Relaxed crystal structures

MnFeSe2 (Pna21), relaxed in r2SCAN+rVV10:
{"group": "Pna2_1", "cell": {"a": 7.086, "b": 7.931, "c": 6.651}, "sites": [["Mn", "4a", 0.0832, 0.6244, 0], ["Fe", "4a", 0.0811, 0.1225, -0.0048], ["Se", "4a", 0.086, 0.1223, 0.364], ["Se", "4a", 0.0927, 0.63, 0.3775]]}

NaFeSe2 (Pna21), relaxed in r2SCAN+rVV10:
{"group": "Pna2_1", "cell": {"a": 6.289, "b": 9.894, "c": 6.297}, "sites": [["Na", "4a", 0.9943, 0.6253, 0], ["Fe", "4a", 0.0707, 0.1251, 0.067], ["Se", "4a", 0.0325, 0.0889, 0.4357], ["Se", "4a", 0.0694, 0.6609, 0.4746]]}

CuFeSe2 (Pna21), relaxed in r2SCAN+rVV10:
{"group": "Pna2_1", "cell": {"a": 6.677, "b": 7.733, "c": 6.458}, "sites": [["Cu", "4a", 0.0849, 0.6243, 0], ["Fe", "4a", 0.0793, 0.1251, -0.0036], ["Se", "4a", 0.0814, 0.1256, 0.3636], ["Se", "4a", 0.0877, 0.6246, 0.369]]}
